Relaxed surfaces of LaCo2P2 (I4/mmm)

Miller indices refer to the conventional cell with roughly a = 3.8 Å, c = 10.8 Å. A slab's termination, or an adsorbate's site, needn't be the most stable one. Unless it was free, the lattice is the bulk crystal's, which may come from another functional.

A (001) slab (8 Co, 4 La and 8 P atoms), relaxed in RPBE:
20
Lattice="3.8108 0 0 0 7.6215 0 0 0 26.9275" pbc="T T F"
La 1.905 1.905 8.253
P 0 3.817 9.421
P 0 7.615 9.421
Co 1.905 3.829 10.625
Co 0 5.716 10.63
Co 1.905 7.603 10.625
Co 0 1.905 10.664
P 1.905 1.905 11.789
P 1.905 5.716 11.806
La 0 0 13.464
La 0 3.811 13.464
P 1.905 1.905 15.121
P 1.905 5.716 15.138
Co 1.905 0.018 16.302
Co 0 1.905 16.297
Co 1.905 3.792 16.302
Co 0 5.716 16.263
P 0 0.007 17.506
P 0 3.804 17.506
La 1.905 5.716 18.674

A (001) slab with C added as an adsorbate (1 C, 16 Co, 8 La and 16 P atoms, net moment 0.4 μB), relaxed in RPBE with the first 26 atoms held:
41
Lattice="7.6215 0 0 0 7.6215 0 0 0 26.9275" pbc="T T F"
La 1.905 1.905 7.003
La 5.716 1.905 7.003
P 0 3.817 8.171
P 3.811 3.817 8.171
P 0 7.615 8.171
P 3.811 7.615 8.171
Co 0 1.905 9.414
Co 3.811 1.905 9.414
Co 1.905 3.829 9.375
Co 5.716 3.829 9.375
Co 0 5.716 9.38
Co 3.811 5.716 9.38
Co 1.905 7.603 9.375
Co 5.716 7.603 9.375
P 1.905 1.905 10.539
P 5.716 1.905 10.539
P 1.905 5.716 10.556
P 5.716 5.716 10.556
La 0 0 12.214
La 3.811 0 12.214
La 0 3.811 12.214
La 3.811 3.811 12.214
P 1.905 1.905 13.871
P 5.716 1.905 13.871
P 1.905 5.716 13.888
P 5.716 5.716 13.888
Co 1.91 0.006 15.038
Co 5.711 0.006 15.038
Co 3.811 1.897 15.038
Co 1.897 3.802 15.046
Co 5.724 3.802 15.046
Co 0 5.703 14.993
Co 3.811 5.698 14.998
Co 0 1.906 15.061
P 3.811 3.795 16.229
P 3.811 7.607 16.243
P 0 0.033 16.282
P 0 3.809 16.262
La 1.906 5.758 17.572
La 5.715 5.758 17.572
C 0 7.139 17.935

A (001) slab with CH3 added as an adsorbate (1 C, 16 Co, 3 H, 8 La and 16 P atoms), relaxed in RPBE with the first 26 atoms held:
44
Lattice="7.6215 0 0 0 7.6215 0 0 0 26.9275" pbc="T T F"
La 1.905 1.905 7.003
La 5.716 1.905 7.003
P 0 3.817 8.171
P 3.811 3.817 8.171
P 0 7.615 8.171
P 3.811 7.615 8.171
Co 0 1.905 9.414
Co 3.811 1.905 9.414
Co 1.905 3.829 9.375
Co 5.716 3.829 9.375
Co 0 5.716 9.38
Co 3.811 5.716 9.38
Co 1.905 7.603 9.375
Co 5.716 7.603 9.375
P 1.905 1.905 10.539
P 5.716 1.905 10.539
P 1.905 5.716 10.556
P 5.716 5.716 10.556
La 0 0 12.214
La 3.811 0 12.214
La 0 3.811 12.214
La 3.811 3.811 12.214
P 1.905 1.905 13.871
P 5.716 1.905 13.871
P 1.905 5.716 13.888
P 5.716 5.716 13.888
Co 1.919 0.014 15.047
Co 5.702 0.015 15.045
Co 0 1.906 15.028
Co 1.918 3.797 15.048
Co 5.702 3.796 15.046
Co 0 5.716 14.993
Co 3.812 5.716 15.003
Co 3.811 1.906 15.072
P 0 0 16.209
P 0 3.81 16.211
P 3.81 3.843 16.273
P 3.81 7.589 16.272
La 1.802 5.717 17.553
La 5.816 5.718 17.558
C 7.551 5.722 19.669
H 7.03 6.633 20.037
H 6.98 4.854 20.065
H 0.861 5.702 20.274
